Relaxed point defects in Zn2Ti3O8 (P4332)

Each is one defect in a periodic cell, named by the atoms that it adds and removes. Nearby atoms may have rearranged, and its site needn't be the most stable one. Unless it was free, the lattice is the bulk crystal's, which may come from another functional.

One interstitial Al atom (AlO128Ti48Zn32, charge +3), relaxed in r2SCAN:
209
Lattice="8.3751 -8.3751 -8.3751 8.3751 8.3751 -8.3751 8.3751 -8.3751 8.3751" pbc="T T T"
O 15.566 0.927 -15.565
O 13.75 1.184 -13.749
O 15.591 -0.922 -13.481
Zn 12.623 0.046 -12.615
Ti 15.701 -1.12 -11.659
O 13.457 3.019 -11.659
O 19.777 -3.284 -11.646
O 15.842 0.885 -11.647
Ti 11.632 -5.237 -11.399
Ti 20.032 -5.239 -11.446
O 15.808 -3.034 -11.389
O 13.771 -0.929 -11.367
O 17.655 -0.919 -11.403
Ti 11.613 3.139 -11.418
O 17.894 -5.345 -11.326
Zn 14.7 2.04 -10.527
Zn 18.782 -2.157 -10.408
Zn 10.416 6.232 -10.408
O 11.373 3.259 -9.574
O 17.697 -7.178 -9.549
O 11.395 -5.129 -9.543
O 19.763 -5.132 -9.531
Ti 15.596 -3.192 -9.531
O 15.594 -1.24 -9.519
Ti 13.493 -1.046 -9.516
Ti 17.904 -5.345 -9.375
O 13.708 -7.457 -9.269
Ti 9.43 -5.35 -9.324
O 15.767 -5.144 -9.254
O 17.642 -3.297 -9.268
O 13.763 -3.016 -9.324
O 11.66 -1.168 -9.291
O 13.743 0.893 -9.277
Ti 9.417 3.043 -9.32
O 9.282 5.094 -9.281
Zn 16.686 -0.011 -8.439
Zn 12.537 -4.148 -8.314
Zn 12.504 4.237 -8.331
O 21.829 -9.273 -7.472
O 9.529 -5.098 -7.473
O 7.468 -3.018 -7.465
O 13.484 -0.928 -7.471
O 9.546 3.276 -7.47
O 7.466 5.351 -7.465
O 13.512 -9.234 -7.438
Ti 13.502 -7.282 -7.436
Ti 21.975 -7.232 -7.442
O 17.628 -5.173 -7.422
O 15.796 -3.312 -7.392
O 9.574 -1.192 -7.449
O 17.905 -1.177 -7.434
Ti 13.613 1.148 -7.424
Ti 11.372 -9.353 -7.33
Ti 19.773 -9.307 -7.328
O 13.778 -5.329 -7.265
Al 15.703 -5.237 -7.329
Ti 11.417 -0.951 -7.329
O 20.01 -7.452 -7.221
O 11.643 -7.439 -7.224
O 15.639 -7.162 -7.235
O 21.875 -5.381 -7.19
Ti 9.319 -3.147 -7.233
O 11.394 -3.018 -7.187
Ti 17.748 -3.036 -7.221
O 19.7 -3.046 -7.219
O 7.191 0.92 -7.188
O 11.657 0.892 -7.209
O 15.564 0.937 -7.185
O 13.483 2.998 -7.192
Ti 9.302 5.22 -7.235
Zn 14.615 -2.07 -6.344
Zn 10.478 -6.22 -6.219
Zn 18.869 -6.221 -6.241
Zn 10.525 2.135 -6.231
O 11.629 -9.554 -5.376
O 20.002 -9.557 -5.369
Ti 7.422 -7.317 -5.355
O 13.763 -7.176 -5.389
O 15.61 -5.301 -5.403
O 9.573 -3.277 -5.38
O 17.923 -3.242 -5.389
O 11.634 -1.194 -5.366
O 13.747 1.186 -5.374
O 9.567 5.123 -5.383
Ti 15.81 -7.437 -5.283
O 13.482 -3.296 -5.334
Ti 7.423 1.05 -5.337
Ti 5.336 -5.142 -5.24
Ti 5.332 3.252 -5.226
Ti 11.515 -11.403 -5.119
Ti 19.89 -11.404 -5.121
O 15.597 -9.296 -5.126
O 9.274 -7.219 -5.09
O 17.643 -7.231 -5.108
O 7.187 -5.373 -5.11
O 11.706 -5.127 -5.138
Ti 13.657 -5.129 -5.128
O 20.011 -5.095 -5.11
Ti 11.512 -3.027 -5.142
O 7.208 -0.907 -5.082
O 15.595 -0.929 -5.114
O 9.275 1.179 -5.083
O 7.183 3 -5.126
O 11.645 3.278 -5.075
Zn 12.623 -8.316 -4.249
Zn 16.791 -4.252 -4.163
Zn 12.614 0.059 -4.235
Zn 8.44 4.122 -4.181
Zn 8.426 -4.234 -4.13
O 19.778 -11.652 -3.274
O 15.812 -7.427 -3.331
O 11.385 -7.189 -3.255
O 19.745 -7.199 -3.259
O 13.5 -5.342 -3.269
O 11.395 -3.305 -3.291
O 19.771 -3.274 -3.286
Ti 15.702 -1.166 -3.258
O 7.47 0.919 -3.261
O 15.846 0.89 -3.292
O 11.365 1.207 -3.261
O 5.112 3.031 -3.261
O 13.479 3.026 -3.268
Ti 15.704 -9.567 -3.212
Ti 7.325 -1.148 -3.239
Ti 9.536 -7.445 -3.141
Ti 17.913 -7.423 -3.138
Ti 9.513 0.926 -3.144
O 17.951 -13.755 -2.99
O 15.814 -11.389 -3.015
O 13.75 -9.31 -3.011
O 17.635 -9.274 -3.02
O 9.581 -5.376 -3.011
O 17.921 -5.378 -3.02
Ti 11.586 -5.235 -2.998
O 7.446 -2.991 -2.998
O 15.81 -3.022 -3.021
O 5.365 -0.931 -2.995
O 9.29 -0.906 -3.022
O 13.743 -0.937 -3.008
O 17.662 -0.916 -3.029
Zn 14.729 2.02 -2.152
Zn 14.719 -6.347 -2.103
Zn 6.342 2.05 -2.12
Zn 18.782 -10.524 -2.047
Zn 10.421 -2.158 -2.041
O 15.839 -13.473 -1.165
O 15.563 -9.554 -1.207
Ti 13.494 -9.424 -1.162
O 9.311 -7.184 -1.193
O 17.662 -7.185 -1.198
O 7.464 -5.096 -1.172
O 11.389 -5.125 -1.176
O 15.841 -5.092 -1.156
O 7.186 -1.171 -1.172
O 15.559 -1.201 -1.202
Ti 5.14 -1.052 -1.162
Ti 13.495 -1.049 -1.161
Ti 15.589 -3.241 -1.056
Ti 15.608 -11.638 -1.034
Ti 7.232 -3.246 -1.041
O 17.654 -11.657 -0.908
O 13.756 -11.372 -0.937
O 11.645 -9.538 -0.906
O 13.719 -7.476 -0.9
Ti 9.408 -5.331 -0.927
O 9.282 -3.285 -0.908
O 5.379 -2.991 -0.912
O 13.744 -3.007 -0.931
O 3.29 -1.169 -0.886
O 11.648 -1.162 -0.913
O 13.726 0.908 -0.912
Zn 16.705 -8.435 -0.052
Zn 16.676 -0.06 -0.073
Zn 8.312 -0.028 -0.041
Zn 12.553 -12.501 0.062
Zn 12.505 -4.117 0.073
O 13.449 -9.294 0.907
O 9.539 -5.101 0.908
O 7.471 -3.035 0.909
O 1.175 -1.175 0.935
O 9.542 -1.169 0.939
Ti 11.444 -9.281 1.048
Ti 13.622 -7.21 0.952
O 11.641 -7.46 1.158
O 13.491 -5.375 1.183
Ti 9.323 -3.134 1.161
O 3.01 -2.982 1.186
O 11.363 -2.988 1.19
Zn 14.605 -10.414 2.049
Zn 6.217 -2.087 2.031
Zn 14.584 -2.039 2.021
Zn 10.525 -6.211 2.165
O 13.458 -11.664 3.006
O 11.635 -9.574 2.979
Ti 7.441 -7.339 3.042
O 13.748 -7.191 2.999
O 5.088 -3.29 3.03
O 9.557 -3.26 3.005
O 13.472 -3.278 3.024
Ti 5.353 -5.142 3.128
Ti 11.518 -11.425 3.256
O 9.285 -7.214 3.277
O 7.189 -5.373 3.259
O 11.666 -5.093 3.295
Zn 12.609 -8.325 4.126
Zn 8.446 -4.263 4.245
O 11.382 -7.196 5.122
Ti 9.535 -7.444 5.234
O 9.304 -7.195 7.192

One interstitial Al atom (AlO64Ti24Zn16, charge +3), loosely relaxed in HSE06:
105
Lattice="8.3751 8.3751 0 8.3751 0 -8.3751 0 8.3751 -8.3751" pbc="T T T"
Zn 14.618 14.702 -14.715
Zn 10.477 10.539 -14.612
Ti 7.418 9.429 -13.715
O 13.482 13.439 -13.73
O 7.21 7.476 -13.458
O 9.261 9.573 -13.46
O 11.717 11.629 -13.507
Ti 13.672 11.629 -13.532
Ti 11.521 13.74 -13.544
Zn 8.443 12.515 -12.576
O 11.359 9.612 -11.665
O 13.49 11.424 -11.667
O 11.391 13.442 -11.695
Ti 7.34 7.238 -11.626
O 7.483 9.297 -11.649
Ti 9.509 9.316 -11.534
O 7.466 5.407 -11.391
O 5.381 7.458 -11.363
O 9.296 7.504 -11.409
Ti 11.612 11.527 -11.439
O 9.548 11.425 -11.337
Zn 6.338 10.431 -10.515
Zn 14.725 10.424 -10.479
Zn 10.428 6.241 -10.43
Zn 10.433 14.62 -10.435
O 7.483 3.326 -9.561
O 7.196 7.217 -9.568
Ti 5.17 7.332 -9.553
O 9.322 9.614 -9.572
O 11.386 11.631 -9.562
Ti 13.503 7.344 -9.512
Ti 7.236 13.567 -9.523
Ti 7.259 5.154 -9.436
Ti 9.521 11.423 -9.38
Ti 9.434 3.072 -9.342
O 9.295 5.108 -9.297
O 5.417 5.406 -9.294
O 3.319 7.2 -9.255
O 11.692 7.217 -9.297
O 5.356 9.293 -9.253
O 13.761 9.271 -9.262
O 7.396 11.626 -9.27
O 9.276 13.465 -9.278
Zn 8.338 8.351 -8.434
Zn 12.539 4.246 -8.339
Zn 4.2 4.255 -8.328
O 9.557 3.295 -7.514
O 7.513 5.372 -7.484
O 9.594 7.202 -7.465
O 13.485 7.461 -7.485
O 1.186 7.199 -7.444
O 5.13 7.53 -7.443
Ti 5.156 9.484 -7.443
Ti 13.617 9.526 -7.42
O 9.269 11.585 -7.439
O 7.438 13.457 -7.397
Ti 9.341 5.247 -7.26
Ti 3.063 7.425 -7.34
Ti 11.425 7.439 -7.341
O 5.408 11.427 -7.281
Al 7.338 11.527 -7.339
O 7.195 0.932 -7.167
O 5.118 2.978 -7.196
O 2.96 5.359 -7.237
O 11.404 5.38 -7.196
O 3.292 9.303 -7.236
O 11.663 9.271 -7.214
O 7.28 9.596 -7.24
Ti 9.379 13.709 -7.235
Zn 6.236 6.29 -6.352
Zn 10.514 10.527 -6.245
O 5.382 1.196 -5.384
O 1.195 5.135 -5.427
O 5.085 5.074 -5.386
O 9.595 5.105 -5.418
O 3.29 7.172 -5.425
O 11.648 7.174 -5.383
O 5.4 9.589 -5.402
O 7.239 11.469 -5.409
Ti 7.441 9.344 -5.299
Ti 5.337 3.231 -5.242
O 7.165 3.007 -5.118
O 3.273 3.296 -5.112
Ti 3.159 5.323 -5.129
O 7.235 7.479 -5.117
O 9.251 9.544 -5.107
Zn 4.25 0.063 -4.251
Zn 0.057 4.15 -4.165
Zn 4.245 8.433 -4.245
O 2.986 1.195 -3.273
O 5.083 3.025 -3.288
O 3.033 5.109 -3.318
O 7.441 9.317 -3.343
Ti 7.338 7.253 -3.238
Ti 3.25 3.153 -3.052
Ti 9.551 9.356 -3.147
O 1.193 3.008 -3.03
O 7.442 5.375 -3.013
O 5.423 7.475 -2.986
O 9.254 7.506 -3.016
O 0.918 1.229 -1.22
O 3.014 3.28 -1.221
O 7.238 7.149 -1.173
O 5.427 5.383 -0.949
Zn 8.327 8.388 -0.069

One interstitial Al atom (AlO64Ti24Zn16, charge +2, atomic moments summing to 0.9 μB), loosely relaxed in HSE06:
105
Lattice="8.3751 8.3751 0 8.3751 0 -8.3751 0 8.3751 -8.3751" pbc="T T T"
Zn 14.64 14.689 -14.729
Zn 10.464 10.548 -14.613
Ti 7.412 9.43 -13.711
O 13.483 13.449 -13.728
O 7.21 7.478 -13.466
O 9.251 9.582 -13.457
O 11.71 11.64 -13.504
Ti 13.67 11.633 -13.545
Ti 11.525 13.737 -13.544
Zn 8.437 12.517 -12.571
O 11.359 9.616 -11.667
O 13.49 11.425 -11.668
O 11.389 13.443 -11.699
Ti 7.338 7.237 -11.63
O 7.478 9.298 -11.648
Ti 9.507 9.32 -11.532
O 7.472 5.405 -11.4
O 5.395 7.455 -11.375
O 9.302 7.507 -11.415
Ti 11.616 11.528 -11.443
O 9.549 11.425 -11.344
Zn 6.335 10.426 -10.503
Zn 14.724 10.43 -10.482
Zn 10.433 6.242 -10.441
Zn 10.428 14.619 -10.44
O 7.485 3.333 -9.567
O 7.214 7.215 -9.58
Ti 5.156 7.348 -9.553
O 9.322 9.61 -9.58
O 11.391 11.626 -9.567
Ti 13.502 7.341 -9.513
Ti 7.232 13.568 -9.507
Ti 7.257 5.167 -9.443
Ti 9.525 11.423 -9.369
Ti 9.434 3.077 -9.345
O 9.302 5.114 -9.301
O 5.426 5.4 -9.296
O 3.336 7.183 -9.312
O 11.689 7.219 -9.297
O 5.336 9.289 -9.271
O 13.758 9.273 -9.262
O 7.398 11.625 -9.279
O 9.275 13.456 -9.292
Zn 8.328 8.36 -8.432
Zn 16.692 8.4 -8.445
Zn 12.551 4.224 -8.326
Zn 4.208 4.252 -8.334
O 9.538 3.305 -7.515
O 7.517 5.37 -7.487
O 1.09 7.186 -7.482
O 9.594 7.207 -7.469
O 13.487 7.459 -7.481
O 5.198 7.533 -7.447
Ti 5.109 9.452 -7.439
Ti 13.616 9.525 -7.418
O 9.261 11.567 -7.45
O 7.434 13.444 -7.415
Ti 9.341 5.249 -7.262
Ti 3.082 7.408 -7.341
Ti 11.425 7.44 -7.341
O 5.422 11.432 -7.263
Al 7.339 11.527 -7.341
O 7.184 0.949 -7.167
O 5.118 2.974 -7.194
O 2.956 5.292 -7.236
O 11.405 5.377 -7.199
O 11.657 9.27 -7.213
O 3.305 9.399 -7.199
O 7.298 9.605 -7.228
Ti 9.413 13.757 -7.243
Zn 6.238 6.28 -6.348
Zn 10.505 10.537 -6.249
O 5.376 1.188 -5.381
O 5.09 5.063 -5.385
O 9.593 5.105 -5.418
O 1.201 5.153 -5.411
O 3.308 7.156 -5.37
O 11.646 7.176 -5.384
O 5.413 9.592 -5.391
O 7.24 11.465 -5.402
Ti 7.443 9.336 -5.308
Ti 5.325 3.232 -5.237
O 7.159 3.006 -5.11
O 3.275 3.277 -5.101
Ti 3.142 5.336 -5.131
O 7.24 7.471 -5.117
O 9.257 9.542 -5.102
Zn 4.249 0.059 -4.242
Zn 0.065 4.153 -4.178
Zn 4.248 8.44 -4.243
O 2.98 1.189 -3.27
O 5.085 3.02 -3.281
O 3.036 5.095 -3.309
O 7.438 9.32 -3.334
Ti 7.339 7.254 -3.241
Ti 9.542 9.357 -3.151
Ti 3.253 3.152 -3.05
O 1.193 3.01 -3.032
O 7.442 5.379 -3.011
O 5.422 7.478 -2.982
O 9.25 7.505 -3.016
O 0.907 1.238 -1.226
O 3.012 3.28 -1.214
O 7.224 7.154 -1.18
O 5.416 5.382 -0.951
